Relaxed crystal structures

AgCu2NbSe4 (P-42m), relaxed in r2SCAN:
{"group": "P-42m", "cell": {"a": 5.702, "c": 6.109}, "sites": [["Ag", "1a", 0, 0, 0], ["Cu", "2f", 0.5, 0, 0.5], ["Nb", "1c", 0, 0, 0.5], ["Se", "4n", 0.2538, 0.2538, 0.2772]]}

CuAu2TaSe4 (P-42m), relaxed in PBE:
{"group": "P-42m", "cell": {"a": 6.078, "c": 5.851}, "sites": [["Ta", "1a", 0, 0, 0], ["Cu", "1c", 0, 0, 0.5], ["Au", "2e", 0.5, 0, 0], ["Se", "4n", 0.2309, 0.2309, 0.2583]]}

Tl2CuTaSe4 (Fddd), relaxed in PBE:
{"group": "Fddd", "origin": 2, "cell": {"a": 5.741, "b": 13.722, "c": 24.8}, "sites": [["Ta", "8a", 0.125, 0.125, 0.125], ["Cu", "8b", 0.625, 0.125, 0.125], ["Tl", "16g", 0.125, 0.125, 0.4325], ["Se", "32h", 0.88, 0.2278, 0.1811]]}

Cu2AuTaSe4 (P-42m), relaxed in r2SCAN:
{"group": "P-42m", "cell": {"a": 5.721, "c": 5.95}, "sites": [["Au", "1a", 0, 0, 0], ["Cu", "2f", 0.5, 0, 0.5], ["Ta", "1c", 0, 0, 0.5], ["Se", "4n", 0.2544, 0.2544, 0.2733]]}

Cu3TaSe3S (R3m), relaxed in PBE:
{"group": "R3m", "cell": {"a": 7.967, "c": 10.027}, "sites": [["Ta", "3a", 0, 0, 0], ["S", "3a", 0, 0, 0.2317], ["Cu", "9b", 0.8363, 0.1637, 0.1702], ["Se", "9b", 0.8315, 0.1685, 0.921]]}

Ag2CuTaSe4 (P-42m), relaxed in PBE:
{"group": "P-42m", "cell": {"a": 6.227, "c": 5.819}, "sites": [["Ta", "1a", 0, 0, 0], ["Cu", "1c", 0, 0, 0.5], ["Ag", "2e", 0.5, 0, 0], ["Se", "4n", 0.2249, 0.2249, 0.2555]]}

Cu3TaTeSe3 (R3m), relaxed in r2SCAN:
{"group": "R3m", "cell": {"a": 8.195, "c": 9.772}, "sites": [["Ta", "3a", 0, 0, 0], ["Te", "3a", 0, 0, 0.2713], ["Cu", "9b", 0.8321, 0.1679, 0.1658], ["Se", "9b", 0.8382, 0.1618, 0.9157]]}
